Relaxed structures: Eu on BP(110)

The contact is strained to fit the semiconductor's face, in one or more orientations, and the learned potential PET-MAD chose the terminations. DFT then relaxed each cell, with the semiconductor's middle held.

A periodic cell with two interfaces (B49Eu19P56), relaxed in r2SCAN:
124
Lattice="-6.4092 0 0 -3.2046 -9.064 0 0.2707 0.5616 35.4941" pbc="T T T"
B -8.012 -6.798 0.801
B -4.807 -6.798 0.801
P -6.409 -5.665 0.801
P -3.205 -5.665 0.801
B -4.807 -2.266 0.801
B -1.602 -2.266 0.801
P -6.409 -1.133 0.801
P -3.205 -1.133 0.801
P -8.012 -7.931 2.403
P -4.807 -7.931 2.403
B -6.409 -4.532 2.403
B -3.205 -4.532 2.403
P -4.807 -3.399 2.403
P -1.602 -3.399 2.403
B -3.205 0 2.403
B 0 0 2.403
B -8.011 -6.798 4.006
B -4.807 -6.798 4.006
P -6.409 -5.665 4.006
P -3.205 -5.665 4.006
B -4.807 -2.266 4.006
B -1.602 -2.266 4.006
P -6.409 -1.133 4.006
P -3.205 -1.133 4.006
P -4.805 -7.973 5.613
B -6.402 -4.51 5.582
B -3.213 -4.51 5.591
P -4.809 -3.389 5.596
B -3.213 0.001 5.624
B 0.008 -0.003 5.628
P -8.012 -7.908 5.668
P -1.602 -3.396 5.653
B -4.797 -6.599 6.91
B -4.814 -2.061 6.98
B -8.009 -6.731 7.221
P -6.398 -5.647 7.241
P -3.195 -5.654 7.252
B -1.604 -2.35 7.265
P -6.456 -1.134 7.301
P -3.158 -1.146 7.285
Eu -4.732 -3.703 8.958
Eu -7.937 -8.556 9.26
Eu -7.946 -4.986 9.551
Eu -1.629 -1.403 9.81
P -3.224 -3.357 11.602
P -6.743 -6.526 11.745
P -6.498 -0.359 12.015
Eu -3.645 -6.484 12.085
Eu -6.377 -3.411 12.385
Eu -3.502 -0.369 12.511
Eu -3.226 -3.457 14.624
Eu -6.712 -6.481 14.731
Eu -0.204 -0.287 14.873
Eu -6.595 -3.361 16.999
Eu -3.355 -0.376 17.168
Eu -3.445 -6.465 17.32
Eu -6.83 -6.377 19.61
P -6.017 -3.529 19.757
Eu -2.972 -3.484 19.982
Eu -6.138 -0.521 19.956
Eu -4.035 -6.752 21.984
P -7.668 -7.777 22.093
Eu -6.213 -3.045 22.577
P -2.462 -4.711 23.149
Eu -2.994 -1.108 23.12
P -5.983 -0.133 23.057
B -7.645 -6.294 23.463
P -5.867 -5.539 23.755
B -3.015 -8.408 24.922
B -2.852 -3.965 25.006
P -4.49 -2.876 25.003
P -7.824 -7.331 25.107
P -4.721 -7.284 25.079
B -6.073 -4.062 25.12
P -1.277 -2.828 25.069
B -6.238 -8.403 25.208
P -2.936 -5.085 26.632
B -4.555 -1.707 26.608
P -6.166 -0.539 26.582
B -7.769 -6.217 26.709
B -4.548 -6.2 26.708
P -6.153 -5.097 26.741
B -1.311 -1.701 26.665
P -2.945 -0.586 26.656
B -9.341 -8.501 28.239
B -2.947 -3.942 28.245
B -6.141 -8.506 28.278
P -7.746 -7.368 28.282
P -4.532 -7.373 28.273
B -6.153 -3.945 28.303
P -4.556 -2.807 28.258
P -1.338 -2.811 28.283
B -7.744 -6.236 29.884
B -4.536 -6.236 29.881
P -6.14 -5.097 29.886
P -2.936 -5.09 29.864
B -4.539 -1.7 29.88
B -1.335 -1.7 29.89
P -6.142 -0.569 29.866
P -2.936 -0.569 29.884
B -9.343 -8.502 31.488
B -6.138 -8.502 31.488
P -7.741 -7.369 31.488
P -4.536 -7.369 31.488
B -6.138 -3.97 31.488
B -2.934 -3.97 31.488
P -4.536 -2.837 31.488
P -1.332 -2.837 31.488
B -7.741 -6.236 33.091
B -4.536 -6.236 33.091
P -6.138 -5.103 33.091
P -2.934 -5.103 33.091
B -4.536 -1.704 33.091
B -1.332 -1.704 33.091
P -6.138 -0.571 33.091
P -2.934 -0.571 33.091
B -9.343 -8.502 34.693
B -6.138 -8.502 34.693
P -7.741 -7.369 34.693
P -4.536 -7.369 34.693
B -6.138 -3.97 34.693
B -2.934 -3.97 34.693
P -4.536 -2.837 34.693
P -1.332 -2.837 34.693
